Relaxed structures from a DFT study of these cases:
- (cyclopentadienyl)tris(dimethylamido)hafnium adsorbed on a full inhibitor layer of butylphosphonic acid (bound by BuPO3H2 + OH* → PC4H10O3* + H2O; 3.4 per nm²) on amorphous SiO2 with 4.1 OH per nm²
- the reaction [C4H9O3P]H* + HfCp(NMe2)3 → [C4H9O3P]Hf(C5H5)(NMe2)2* + HNMe2 (HfCp(NMe2)3 = (cyclopentadienyl)tris(dimethylamido)hafnium) at a full inhibitor layer of butylphosphonic acid (bound by BuPO3H2 + OH* → PC4H10O3* + H2O; 3.4 per nm²) on amorphous SiO2 with 4.1 OH per nm²
- the reaction O-H* + HfCp(NMe2)3 → O-Hf(C5H5)(NMe2)2* + HNMe2 (HfCp(NMe2)3 = (cyclopentadienyl)tris(dimethylamido)hafnium) at a full inhibitor layer of butylphosphonic acid (bound by BuPO3H2 + OH* → PC4H10O3* + H2O; 3.4 per nm²) on amorphous SiO2 with 4.1 OH per nm²
- (cyclopentadienyl)tris(dimethylamido)hafnium adsorbed on a full inhibitor layer of butylphosphonic acid (bound by BuPO3H2 + OH* → PC4H10O3* + H2O; 3.4 per nm²), less one molecule per cell, on amorphous SiO2 with 4.1 OH per nm²
- the reaction O-H* + HfCp(NMe2)3 → O-Hf(C5H5)(NMe2)2* + HNMe2 (HfCp(NMe2)3 = (cyclopentadienyl)tris(dimethylamido)hafnium) at a full inhibitor layer of butylphosphonic acid (bound by BuPO3H2 + OH* → PC4H10O3* + H2O; 3.4 per nm²), less one molecule per cell, on amorphous SiO2 with 4.1 OH per nm²
- the reaction [C4H9O3P]H* + HfCp(NMe2)3 → [C4H9O3P]Hf(C5H5)(NMe2)2* + HNMe2 (HfCp(NMe2)3 = (cyclopentadienyl)tris(dimethylamido)hafnium) at a full inhibitor layer of butylphosphonic acid (bound by BuPO3H2 + OH* → PC4H10O3* + H2O; 3.4 per nm²), less one molecule per cell, on amorphous SiO2 with 4.1 OH per nm²

They can include metastable forms and reference structures, such as a clean host or a free molecule. Learned potentials proposed many of the starting structures, and made any amorphous part.

A slab (C16H48O68P4Si29), relaxed in r2SCAN+rVV10 with the first 34 atoms held:
165
Lattice="12.0481 0 0 -0.1842 12.0409 0 0 0 30" pbc="T T F"
H 6.495 8.504 6
H 1.397 2.37 6.221
H 5.891 4.253 6.189
H 11.44 11.547 6.236
O 0.269 11.591 6.618
O 0.771 2.226 6.933
O 8.161 3.645 7.092
H 10.633 4.226 7.212
Si 6.606 3.958 7.436
Si 6.571 8.685 7.449
Si 0.771 0.764 7.654
O 7.192 10.182 7.744
H 2.94 4.14 7.884
Si 9.444 3.98 8.027
O 5.941 2.668 8.148
O 7.549 7.546 8.092
O 5.076 8.57 8.086
O 2.237 0.405 8.21
O 6.488 5.182 8.481
O 9.145 0.083 8.704
O 11.695 0.874 8.784
O 9.067 5.368 8.81
O 3.884 10.753 8.875
O 9.703 2.679 8.951
Si 7.654 6.183 8.968
Si 7.948 10.878 9.001
Si 3.326 0.06 9.346
Si 10.2 1.178 9.301
Si 4.285 9.267 9.312
O 8.806 9.659 9.647
O 2.968 8.441 9.835
O 6.863 11.426 10.101
O 5.329 9.28 10.562
O 2.308 11.819 10.685
Si 3.004 4.308 9.338
O 2.986 5.9 9.509
O 4.47 1.166 9.661
Si 5.36 2.52 9.664
O 4.376 3.75 9.985
O 1.793 3.614 10.166
O 7.302 6.474 10.508
Si 2.846 7.04 10.615
O 6.534 2.633 10.792
O 10.358 1.104 10.901
Si 9.195 9.471 11.211
O 1.424 6.824 11.377
O 10.687 10.008 11.426
O 11.741 3.286 11.594
O 4.137 7.052 11.613
Si 1.309 3.334 11.689
O 9.019 7.962 11.739
Si 7.104 11.5 11.705
O 9.055 3.173 11.772
Si 10.465 2.36 11.932
Si 4.992 8.412 11.936
O 7.968 0.871 12.031
Si 7.615 2.446 11.987
Si 7.677 7.066 11.953
Si 2.018 0.314 12.129
O 8.173 10.359 12.105
O 1.993 1.946 12.212
O 0.316 11.873 12.311
O 6.44 7.975 12.51
O 1.715 4.585 12.677
Si 11.471 10.602 12.701
O 5.864 11.354 12.731
Si 1.188 6.123 12.833
O 4.009 9.283 12.879
O 7.984 5.871 12.976
O 0.408 9.391 13.131
O 2.753 11.643 13.258
O 10.754 1.769 13.402
O 7.098 2.783 13.488
O 11.739 6.109 13.471
O 1.948 7.182 13.836
O 10.388 11.166 13.794
Si 3.385 10.317 13.962
H 7.856 10.173 14.23
H 3.326 2.764 14.31
Si 1.158 8.556 14.301
Si 10.274 0.611 14.408
Si 5.954 11.334 14.39
Si 8.561 5.685 14.477
O 9.343 4.285 14.573
O 8.748 0.97 14.773
Si 7.402 1.882 14.819
O 9.604 6.91 14.762
O 6.215 0.802 14.948
Si 11.195 6.693 14.911
O 2.28 9.553 14.886
O 7.163 10.378 14.867
H 4.29 6.49 14.964
O 4.559 10.764 14.955
O 5.127 6.965 15.052
H 1.026 2.391 15.186
O -0.055 8.079 15.261
C 3.117 2.89 15.373
H 9.702 3.906 15.398
O 7.299 5.755 15.491
H 2.051 1.034 15.629
H 2.979 3.96 15.565
O 11.15 0.632 15.782
C 1.885 2.104 15.803
H 3.995 2.566 15.933
O 7.408 2.874 16.099
O 11.578 5.696 16.147
P 6.051 6.381 16.215
H 7.119 8.454 16.285
O 10.455 2.857 16.754
O 5.328 5.376 17.029
P 10.938 1.478 17.109
C 6.699 7.799 17.058
C 1.57 2.344 17.277
H 4.791 8.783 17.285
H 1.282 3.389 17.416
H 5.373 3.821 17.531
H 2 5.748 17.593
H 6.503 10.528 17.607
P 7.134 2.652 17.658
P 11.163 6.033 17.684
O 9.839 6.679 17.721
H 7.546 7.44 17.652
O 5.597 2.888 17.825
H 10.942 3.903 17.753
H 8.178 4.799 17.807
H 0.44 7.938 17.752
H 0.807 0.394 17.905
C 0.492 1.443 17.898
H 2.486 2.197 17.859
C 5.672 8.562 17.897
O 9.986 0.682 18.027
H 8.973 0.924 18.036
O 7.542 1.285 18.085
O 11.303 4.632 18.361
C 0.428 7.037 18.369
H 2.575 7.174 18.424
C 6.244 9.871 18.443
C 8.001 3.972 18.499
C 1.815 6.387 18.465
H 5.339 7.924 18.723
H 8.982 3.577 18.764
H 8.311 9.265 18.781
H 0.319 1.727 18.94
H 3.584 4.279 19.023
H 5.458 10.388 19.002
C 7.465 9.682 19.333
H 0.078 7.351 19.358
H 6.314 4.9 19.467
C 2.009 5.582 19.746
C 7.279 4.473 19.754
H 1.25 4.798 19.803
C 3.4 4.975 19.843
H 4.168 5.749 19.785
H 8.363 6.327 19.793
H 7.786 10.638 19.75
H 7.245 9.005 20.164
H 7.061 3.634 20.424
C 8.1 5.525 20.49
H 1.833 6.244 20.602
H 3.537 4.432 20.78
H 9.051 5.085 20.81
H 6.417 6.562 21.378
C 7.354 6.093 21.689
H 7.946 6.849 22.208
H 7.105 5.309 22.409

A slab (C16H48O68P4Si29), relaxed in r2SCAN+rVV10 with the first 34 atoms held:
165
Lattice="12.0481 0 0 -0.1842 12.0409 0 0 0 30" pbc="T T F"
H 6.495 8.504 6
H 1.397 2.37 6.221
H 5.891 4.253 6.189
H 11.44 11.547 6.236
O 0.269 11.591 6.618
O 0.771 2.226 6.933
O 8.161 3.645 7.092
H 10.633 4.226 7.212
Si 6.606 3.958 7.436
Si 6.571 8.685 7.449
Si 0.771 0.764 7.654
O 7.192 10.182 7.744
H 2.94 4.14 7.884
Si 9.444 3.98 8.027
O 5.941 2.668 8.148
O 7.549 7.546 8.092
O 5.076 8.57 8.086
O 2.237 0.405 8.21
O 6.488 5.182 8.481
O 9.145 0.083 8.704
O 11.695 0.874 8.784
O 9.067 5.368 8.81
O 3.884 10.753 8.875
O 9.703 2.679 8.951
Si 7.654 6.183 8.968
Si 7.948 10.878 9.001
Si 3.326 0.06 9.346
Si 10.2 1.178 9.301
Si 4.285 9.267 9.312
O 8.806 9.659 9.647
O 2.968 8.441 9.835
O 6.863 11.426 10.101
O 5.329 9.28 10.562
O 2.308 11.819 10.685
Si 3.004 4.308 9.338
O 2.989 5.901 9.506
O 4.47 1.166 9.66
Si 5.359 2.519 9.663
O 4.375 3.749 9.986
O 1.792 3.617 10.166
O 7.309 6.468 10.512
Si 2.848 7.039 10.614
O 6.536 2.63 10.787
O 10.357 1.106 10.901
Si 9.195 9.471 11.211
O 1.424 6.821 11.372
O 10.684 10.013 11.43
O 11.741 3.288 11.592
O 4.138 7.051 11.612
Si 1.309 3.335 11.688
O 9.022 7.962 11.741
Si 7.104 11.501 11.704
O 9.054 3.175 11.77
Si 10.465 2.363 11.931
Si 4.993 8.411 11.935
O 7.968 0.871 12.034
Si 7.614 2.446 11.984
Si 7.681 7.065 11.957
Si 2.017 0.314 12.128
O 8.17 10.358 12.104
O 1.992 1.946 12.209
O 0.314 11.874 12.314
O 6.444 7.978 12.506
O 1.717 4.585 12.676
Si 11.464 10.609 12.708
O 5.861 11.355 12.727
Si 1.188 6.124 12.83
O 4.009 9.281 12.878
O 7.986 5.877 12.992
O 0.396 9.396 13.144
O 2.754 11.642 13.256
O 10.752 1.776 13.402
O 7.087 2.789 13.479
O 11.74 6.108 13.468
O 1.948 7.186 13.829
O 10.377 11.179 13.795
Si 3.385 10.316 13.96
H 7.848 10.164 14.211
H 3.323 2.717 14.292
Si 1.157 8.556 14.303
Si 10.266 0.624 14.412
Si 5.954 11.336 14.385
Si 8.563 5.682 14.492
O 9.336 4.274 14.583
O 8.744 0.996 14.781
Si 7.389 1.895 14.814
O 9.616 6.895 14.783
O 6.211 0.804 14.943
H 4.283 6.444 14.887
Si 11.208 6.681 14.918
O 2.281 9.552 14.884
O 7.171 10.388 14.86
O 5.131 6.9 14.965
O 4.561 10.762 14.952
H 1.021 2.386 15.186
O -0.048 8.07 15.269
C 3.127 2.828 15.36
H 9.699 3.904 15.41
O 7.31 5.76 15.517
H 2.014 0.995 15.593
H 3.021 3.896 15.574
O 11.145 0.644 15.782
C 1.879 2.066 15.787
H 4.002 2.468 15.904
O 7.362 2.899 16.084
O 11.615 5.672 16.139
P 6.014 6.353 16.179
H 7.053 8.444 16.277
O 10.442 2.844 16.809
O 5.277 5.342 16.97
C 6.588 7.8 17.033
P 10.941 1.461 17.127
H 4.641 8.725 17.102
C 1.589 2.289 17.27
H 1.327 3.339 17.429
H 5.308 3.75 17.538
H 6.249 10.552 17.452
P 7.119 2.67 17.645
H 2.043 5.634 17.557
P 11.243 6.015 17.687
H 7.395 7.469 17.696
H 0.551 7.902 17.722
H 2.51 2.113 17.834
O 5.572 2.835 17.836
H 10.98 3.885 17.793
O 9.924 6.669 17.753
C 5.489 8.563 17.776
H 0.799 0.351 17.895
C 0.503 1.405 17.897
H 8.675 4.484 17.853
O 9.999 0.64 18.034
H 8.997 0.913 18.047
O 7.58 1.321 18.067
C 0.54 7 18.338
H 2.694 7.08 18.287
C 5.973 9.916 18.299
O 11.384 4.615 18.37
C 1.914 6.32 18.402
C 7.9 4.048 18.483
H 7.129 4.816 18.597
H 5.124 7.95 18.608
H 8.042 9.425 18.771
H 5.133 10.415 18.792
H 0.348 1.686 18.943
H 3.489 4.053 18.98
H 0.217 7.32 19.335
C 7.151 9.824 19.26
H 4.303 5.5 19.553
H 7.404 10.812 19.646
H 9.361 3.048 19.712
C 3.464 4.828 19.747
C 2.139 5.574 19.715
C 8.465 3.661 19.852
H 1.314 4.874 19.876
H 9.408 5.576 20.087
H 6.919 9.175 20.11
H 7.751 3.032 20.395
H 2.096 6.297 20.537
H 3.627 4.346 20.713
C 8.803 4.891 20.686
H 7.874 5.426 20.917
H 10.484 4.044 21.753
C 9.531 4.531 21.973
H 8.941 3.842 22.583
H 9.739 5.416 22.576

A slab (C27H71HfN3O68P4Si29), relaxed in r2SCAN+rVV10 with the first 34 atoms held:
203
Lattice="12.0481 0 0 -0.1842 12.0409 0 0 0 32.5" pbc="T T F"
H 6.495 8.504 6
H 1.397 2.37 6.221
H 5.891 4.253 6.189
H 11.44 11.547 6.236
O 0.269 11.591 6.618
O 0.771 2.226 6.933
O 8.161 3.645 7.092
H 10.633 4.226 7.212
Si 6.606 3.958 7.436
Si 6.571 8.685 7.449
Si 0.771 0.764 7.654
O 7.192 10.182 7.744
H 2.94 4.14 7.884
Si 9.444 3.98 8.027
O 5.941 2.668 8.148
O 7.549 7.546 8.092
O 5.076 8.57 8.086
O 2.237 0.405 8.21
O 6.488 5.182 8.481
O 9.145 0.083 8.704
O 11.695 0.874 8.784
O 9.067 5.368 8.81
O 3.884 10.753 8.875
O 9.703 2.679 8.951
Si 7.654 6.183 8.968
Si 7.948 10.878 9.001
Si 3.326 0.06 9.347
Si 10.2 1.178 9.301
Si 4.285 9.267 9.312
O 8.806 9.659 9.647
O 2.968 8.441 9.835
O 6.863 11.426 10.101
O 5.329 9.28 10.562
O 2.308 11.819 10.685
Si 3.023 4.317 9.328
O 3.094 5.909 9.487
O 4.478 1.155 9.663
Si 5.36 2.511 9.66
O 4.365 3.725 9.993
O 1.78 3.672 10.143
O 7.286 6.48 10.502
Si 2.888 7.036 10.591
O 6.533 2.66 10.777
O 10.33 1.088 10.9
Si 9.226 9.447 11.187
O 1.43 6.807 11.265
O 10.739 9.941 11.352
O 11.723 3.293 11.527
O 9.054 3.182 11.708
Si 1.287 3.352 11.652
O 4.129 7.085 11.65
O 9.031 7.939 11.733
Si 7.119 11.447 11.771
Si 10.455 2.372 11.889
Si 7.666 7.08 11.94
O 7.889 0.877 12.044
Si 7.616 2.461 11.959
Si 4.995 8.451 11.956
Si 1.961 0.343 12.09
O 8.273 10.377 12.076
O 1.968 1.97 12.173
O 0.249 11.918 12.2
O 6.454 8.011 12.501
Si 11.467 10.616 12.614
O 1.662 4.601 12.652
Si 1.137 6.137 12.707
O 4.01 9.329 12.895
O 7.937 5.854 12.955
O 6.077 11.157 12.997
O 0.424 9.439 13.089
O 11.635 6.208 13.202
O 2.614 11.639 13.241
O 10.734 1.82 13.376
O 7.198 2.875 13.469
O 10.376 11.176 13.694
O 1.884 7.161 13.754
Si 3.316 10.36 13.945
H 4.14 6.402 14.202
Si 1.127 8.548 14.236
Si 10.296 0.612 14.333
Si 8.449 5.64 14.463
O 5.02 6.654 14.518
O 9.19 4.227 14.687
Si 11.181 6.651 14.704
Si 5.897 11.395 14.676
O 8.769 0.929 14.757
O 6.147 0.974 14.819
Si 7.444 1.906 14.755
O 9.584 6.771 14.783
O 2.251 9.507 14.86
O 4.37 10.955 14.959
H 9.548 9.314 15.066
O -0.12 8.037 15.152
O 5.19 4.253 15.361
O 7.18 5.91 15.477
O 11.27 0.541 15.641
H 9.545 4.119 15.597
P 5.622 5.655 15.592
O 11.761 5.548 15.747
H 7.955 8.85 15.695
O 6.766 10.705 15.801
C 8.973 9.106 15.968
O 0.676 2.531 16.166
O 7.539 2.767 16.151
H 8.899 11.086 16.322
H 9.43 8.266 16.474
H 5.2 3.34 16.601
H 3.215 7.043 16.633
P 11.954 1.403 16.77
H 11.115 10.173 16.764
H 3.213 5.303 16.901
N 9.011 10.251 16.893
H 0.886 3.608 17.08
H 3.148 10.436 17.068
P 11.493 5.14 17.249
C 5.138 6.257 17.193
H 4.338 9.147 17.231
O 10.251 4.289 17.274
C 3.602 6.252 17.286
H 0.617 11.31 17.337
H 1.969 0.563 17.39
O 5.393 2.795 17.444
H 5.563 7.254 17.364
P 6.879 2.344 17.524
C 10.331 10.287 17.518
H 10.515 2.821 17.566
C 0.957 0.286 17.694
O 7.048 0.878 17.747
O 10.784 1.847 17.709
O 0.744 4.441 17.704
C 3.86 9.974 17.761
H 5.574 5.576 17.931
H 0.09 7.296 17.945
H 10.389 7.073 17.979
Hf 6.861 10.737 17.97
H 3.739 0.552 18.103
H 10.458 11.217 18.06
C 11.343 6.607 18.243
H 10.416 9.47 18.234
N 4.837 10.926 18.231
H 7.876 4.319 18.324
H 8.777 8.259 18.283
H 7.659 6.894 18.427
H 1.978 6.541 18.623
H 3.271 9.552 18.595
C 7.728 3.318 18.746
C 3.062 6.455 18.698
C 4.338 0 18.84
H 8.718 2.869 18.839
C 7.922 7.888 18.836
N 6.815 8.818 18.781
H 9.044 0.356 19.105
H 3.42 7.405 19.098
C 0.82 0.37 19.219
H 3.101 4.356 19.239
H 5.024 0.722 19.274
H 0.72 2.516 19.397
H 0.519 8.901 19.442
H 11.828 0.203 19.516
H 2.342 1.861 19.518
H 5.535 7.366 19.64
H 1.216 11.588 19.647
H 3.477 11.703 19.642
C 3.398 5.321 19.655
C 11.384 6.299 19.746
C 8.431 11.629 19.739
C 1.301 1.687 19.814
C 5.871 8.4 19.806
H 5.006 9.058 19.841
H 4.467 5.281 19.874
H 8.249 7.733 19.874
H 6.08 3.891 20.01
H 10.55 5.634 19.99
H 0.254 5.749 19.976
C 7.051 3.401 20.114
H 6.594 0.433 20.238
H 10.204 10.364 20.239
H 10.37 8.086 20.398
C 7.169 11.733 20.417
H 6.863 2.396 20.499
C 0.436 8.504 20.459
C 9.187 10.658 20.456
H 9.882 3.35 20.582
H 2.884 5.45 20.61
C 11.302 7.555 20.614
H 8.129 5.16 20.741
H 1.38 8.005 20.692
H 6.351 8.421 20.793
C 7.92 4.153 21.122
H 0.334 9.359 21.129
C 1.178 1.696 21.331
C 9.222 3.428 21.45
C 8.414 10.171 21.507
C 7.168 10.827 21.48
H 0.14 1.543 21.638
H 11.233 7.238 21.659
H 1.777 0.899 21.777
H 9.024 2.412 21.8
H 1.517 2.644 21.752
H 7.342 4.288 22.041
H 6.338 10.644 22.149
H 9.777 3.953 22.23
H 8.706 9.396 22.203

A slab (C25H64HfN2O68P4Si29), relaxed in r2SCAN+rVV10 with the first 34 atoms held:
193
Lattice="12.0481 0 0 -0.1842 12.0409 0 0 0 32.5" pbc="T T F"
H 6.495 8.504 6
H 1.397 2.37 6.221
H 5.891 4.253 6.189
H 11.44 11.547 6.236
O 0.269 11.591 6.618
O 0.771 2.226 6.933
O 8.161 3.645 7.092
H 10.633 4.226 7.212
Si 6.606 3.958 7.436
Si 6.571 8.685 7.449
Si 0.771 0.764 7.654
O 7.192 10.182 7.744
H 2.94 4.14 7.884
Si 9.444 3.98 8.027
O 5.941 2.668 8.148
O 7.549 7.546 8.092
O 5.076 8.57 8.086
O 2.237 0.405 8.21
O 6.488 5.182 8.481
O 9.145 0.083 8.704
O 11.695 0.874 8.784
O 9.067 5.368 8.81
O 3.884 10.753 8.875
O 9.703 2.679 8.951
Si 7.654 6.183 8.968
Si 7.948 10.878 9.001
Si 3.326 0.06 9.347
Si 10.2 1.178 9.301
Si 4.285 9.267 9.312
O 8.806 9.659 9.647
O 2.968 8.441 9.835
O 6.863 11.426 10.101
O 5.329 9.28 10.562
O 2.308 11.819 10.685
Si 3.008 4.316 9.334
O 3.053 5.909 9.492
O 4.476 1.158 9.663
Si 5.356 2.517 9.658
O 4.359 3.731 9.989
O 1.775 3.672 10.168
O 7.3 6.485 10.504
Si 2.877 7.039 10.6
O 6.536 2.672 10.767
O 10.32 1.065 10.903
Si 9.26 9.466 11.179
O 1.427 6.828 11.3
O 10.772 9.966 11.341
O 11.72 3.245 11.55
O 4.139 7.07 11.631
O 9.058 3.154 11.736
Si 1.28 3.345 11.677
O 9.053 7.96 11.72
Si 7.134 11.436 11.75
Si 10.452 2.328 11.92
Si 7.69 7.103 11.931
Si 4.999 8.437 11.948
Si 7.604 2.462 11.96
Si 2.001 0.342 12.111
O 7.851 0.875 12.058
O 8.315 10.406 12.065
O 1.995 1.974 12.192
O 0.29 11.916 12.259
O 6.464 8.016 12.494
Si 11.482 10.616 12.631
O 1.592 4.613 12.678
Si 1.092 6.16 12.735
O 3.99 9.297 12.879
O 6.078 11.081 12.942
O 7.99 5.899 12.957
O 0.434 9.429 13.093
O 11.583 6.294 13.218
O 2.696 11.647 13.249
O 10.73 1.77 13.407
O 7.163 2.875 13.463
O 10.379 11.148 13.709
O 1.859 7.157 13.8
Si 3.346 10.335 13.949
H 3.987 6.534 14.262
Si 1.118 8.562 14.267
Si 10.262 0.566 14.37
Si 8.422 5.725 14.494
O 4.909 6.719 14.5
Si 5.959 11.314 14.601
O 8.738 0.933 14.747
Si 7.405 1.88 14.727
O 9.147 4.311 14.735
Si 11.135 6.725 14.734
O 6.146 0.889 14.755
O 9.535 6.878 14.881
O 2.258 9.52 14.869
O 4.462 10.823 14.969
O 11.911 8.089 15.194
O 5.106 4.29 15.27
O 7.081 5.967 15.413
P 5.531 5.689 15.533
H 9.51 4.194 15.643
O 11.174 0.482 15.718
O 11.747 5.568 15.706
O 6.919 10.624 15.685
O 7.428 2.748 16.117
O 0.777 2.206 16.487
H 5.101 3.425 16.522
H 3.117 7 16.714
P 11.787 1.232 16.955
H 3.139 5.26 16.974
H 8.469 8.371 16.975
H 0.847 3.384 17.111
O 10.254 4.302 17.237
P 11.533 5.107 17.201
C 5.075 6.23 17.159
H 3.032 10.277 17.175
C 3.551 6.208 17.336
H 5.488 7.231 17.33
H 4.258 9.024 17.328
O 5.277 2.913 17.396
P 6.714 2.327 17.462
H 10.433 2.874 17.533
O 6.739 0.843 17.612
O 0.753 4.35 17.604
H 1.194 11.748 17.591
O 10.599 1.877 17.726
H 7.749 6.916 17.678
Hf 6.684 10.698 17.732
H 5.556 5.544 17.863
C 8.029 7.96 17.891
C 3.773 9.845 17.859
H 11.627 11.098 17.867
H 10.537 7.091 17.98
H 0.246 7.192 17.985
C 0.206 11.983 18
H 9.157 0.101 18.229
H 3.651 0.475 18.193
C 11.45 6.545 18.238
H 7.943 4.139 18.298
N 6.896 8.745 18.335
N 4.739 10.834 18.284
C 7.657 3.167 18.718
H 8.805 7.937 18.668
H 3.226 9.425 18.719
H 8.577 2.585 18.813
C 3.12 6.408 18.788
H 2.054 6.635 18.799
C 4.06 11.941 18.92
C 8.634 11.441 18.985
H 10.278 9.927 19.053
H 3.624 7.286 19.2
H 2.144 1.683 19.273
H 2.875 4.312 19.275
H 4.945 0.589 19.389
H 0.587 2.472 19.389
C 0.476 0.32 19.485
H 6.07 7.148 19.46
C 9.431 10.396 19.536
C 6.377 8.199 19.576
H 0.464 8.789 19.581
C 3.374 5.198 19.673
C 11.449 6.148 19.72
H 3.374 11.579 19.701
C 1.178 1.641 19.786
H 4.439 4.976 19.75
H 11.512 0.338 19.899
H 7.105 0.509 19.941
H 10.637 5.434 19.892
H 5.519 8.779 19.919
H 6.085 3.945 19.965
H 0.333 5.623 19.953
H 0.817 11.547 19.997
C 7.621 11.732 19.97
C 6.998 3.357 20.082
H 10.319 7.831 20.399
H 7.14 8.227 20.365
H 6.697 2.394 20.502
H 9.844 3.147 20.48
C 11.267 7.346 20.646
C 0.347 8.367 20.583
H 8.205 5.043 20.661
H 3.008 5.372 20.688
C 8.923 10.055 20.786
H 1.304 7.918 20.865
C 7.798 10.864 21.045
C 7.942 4.055 21.062
C 1.374 1.843 21.282
H 0.151 9.201 21.259
C 9.208 3.258 21.362
H 9.289 9.276 21.439
H 1.851 2.801 21.495
H 2.001 1.054 21.705
H 8.963 2.252 21.712
H 11.167 6.979 21.672
H 0.415 1.82 21.807
H 7.168 10.812 21.922
H 7.399 4.238 21.993
H 9.805 3.749 22.133

A slab (C16H48O68P4Si29), relaxed in r2SCAN+rVV10 with the first 34 atoms held:
165
Lattice="12.0481 0 0 -0.1842 12.0409 0 0 0 30" pbc="T T F"
H 6.495 8.504 6
H 1.397 2.37 6.221
H 5.891 4.253 6.189
H 11.44 11.547 6.236
O 0.269 11.591 6.618
O 0.771 2.226 6.933
O 8.161 3.645 7.092
H 10.633 4.226 7.212
Si 6.606 3.958 7.436
Si 6.571 8.685 7.449
Si 0.771 0.764 7.654
O 7.192 10.182 7.744
H 2.94 4.14 7.884
Si 9.444 3.98 8.027
O 5.941 2.668 8.148
O 7.549 7.546 8.092
O 5.076 8.57 8.086
O 2.237 0.405 8.21
O 6.488 5.182 8.481
O 9.145 0.083 8.704
O 11.695 0.874 8.784
O 9.067 5.368 8.81
O 3.884 10.753 8.875
O 9.703 2.679 8.951
Si 7.654 6.183 8.968
Si 7.948 10.878 9.001
Si 3.326 0.06 9.346
Si 10.2 1.178 9.301
Si 4.285 9.267 9.312
O 8.806 9.659 9.647
O 2.968 8.441 9.835
O 6.863 11.426 10.101
O 5.329 9.28 10.562
O 2.308 11.819 10.685
Si 2.997 4.294 9.332
O 2.992 5.889 9.471
O 4.471 1.164 9.662
Si 5.355 2.522 9.659
O 4.367 3.745 9.987
O 1.788 3.593 10.16
O 7.322 6.464 10.517
Si 2.865 7.025 10.58
O 6.539 2.658 10.766
O 10.337 1.099 10.907
Si 9.195 9.489 11.218
O 1.43 6.816 11.31
O 10.678 10.029 11.487
O 11.734 3.259 11.59
O 4.157 7.021 11.575
Si 1.302 3.304 11.683
O 9.022 7.979 11.745
Si 7.089 11.498 11.703
O 9.041 3.171 11.804
Si 10.449 2.35 11.945
Si 4.989 8.391 11.921
O 7.913 0.885 12.033
Si 7.585 2.463 11.986
Si 7.686 7.079 11.958
Si 2.014 0.286 12.141
O 8.18 10.384 12.108
O 1.983 1.921 12.224
O 0.318 11.837 12.359
O 6.439 7.977 12.504
O 1.701 4.575 12.648
Si 1.174 6.114 12.749
O 5.843 11.301 12.711
Si 11.429 10.612 12.789
O 3.97 9.232 12.851
O 8.013 5.916 13.014
O 11.692 6.158 13.304
O 0.287 9.369 13.293
O 2.745 11.592 13.264
O 10.741 1.782 13.425
O 7.004 2.824 13.458
O 1.931 7.144 13.782
O 10.361 11.218 13.883
Si 3.37 10.255 13.954
Si 1.139 8.479 14.347
H 7.951 10.353 14.383
Si 5.925 11.317 14.367
Si 10.19 0.68 14.454
Si 8.505 5.674 14.532
O 8.632 0.996 14.686
O 9.11 4.194 14.692
Si 7.289 1.903 14.778
H 4.122 6.449 14.788
Si 11.277 6.517 14.849
O 5.015 6.817 14.819
O 6.104 0.81 14.852
O 9.685 6.747 14.922
O 2.286 9.47 14.892
O 7.142 10.4 14.901
O 4.565 10.672 14.934
O 0.014 7.87 15.351
O 7.25 5.954 15.526
H 9.403 4.094 15.641
O 11.854 5.31 15.784
H 1.424 11.784 15.8
O 10.913 0.843 15.894
O 7.261 2.797 16.136
P 5.852 6.362 16.098
H 3.623 1.194 16.174
H 6.663 8.554 16.332
H 1.183 1.22 16.633
C 1.736 0.286 16.744
H 11.454 10.381 16.827
O 5.175 5.283 16.851
H 4.19 8.63 16.94
C 3.198 0.608 16.988
C 6.196 7.842 17.023
H 3.614 11.745 17.091
O 9.883 4.554 17.161
P 11.353 4.766 17.202
P 10.62 0.39 17.399
O 0.154 3.494 17.433
H 5.175 3.744 17.377
O 9.029 11.789 17.446
H 8.347 0.28 17.625
P 6.8 2.375 17.612
H 5.616 10.522 17.605
O 5.302 2.805 17.699
H 1.855 6.076 17.665
C 4.97 8.466 17.691
C 11.557 11.065 17.678
O 6.999 0.919 17.846
H 11.655 2.69 17.794
H 6.954 7.565 17.762
H 3.316 1.193 17.901
C 0.963 11.499 17.881
H 11.411 6.962 18.001
H 1.572 10.598 18.019
O 10.846 1.561 18.291
H 7.663 4.433 18.379
C 11.846 6.029 18.375
H 4.564 7.764 18.427
C 5.298 9.8 18.362
H 8.785 3.106 18.584
C 1.31 6.174 18.61
H 11.181 10.534 18.557
C 7.742 3.395 18.716
H 1.219 0.03 18.811
H 4.377 10.202 18.796
H 3.939 5.336 19.031
H 1.504 7.192 18.966
H 7.339 9.439 19.027
H 1.715 4.163 19.256
H 11.331 5.803 19.314
C 6.367 9.711 19.443
C 1.859 5.179 19.628
C 3.332 5.415 19.935
H 6.491 10.676 19.934
C 7.302 3.251 20.174
H 10.094 3.767 20.164
H 6.104 8.969 20.203
H 6.251 3.539 20.27
H 3.49 6.411 20.36
H 7.372 2.201 20.476
H 1.271 5.26 20.55
H 3.704 4.684 20.655
H 8.081 5.157 20.791
C 9.622 3.689 21.145
C 8.158 4.11 21.104
H 9.722 2.649 21.464
H 10.191 4.31 21.84
H 7.737 4.059 22.113
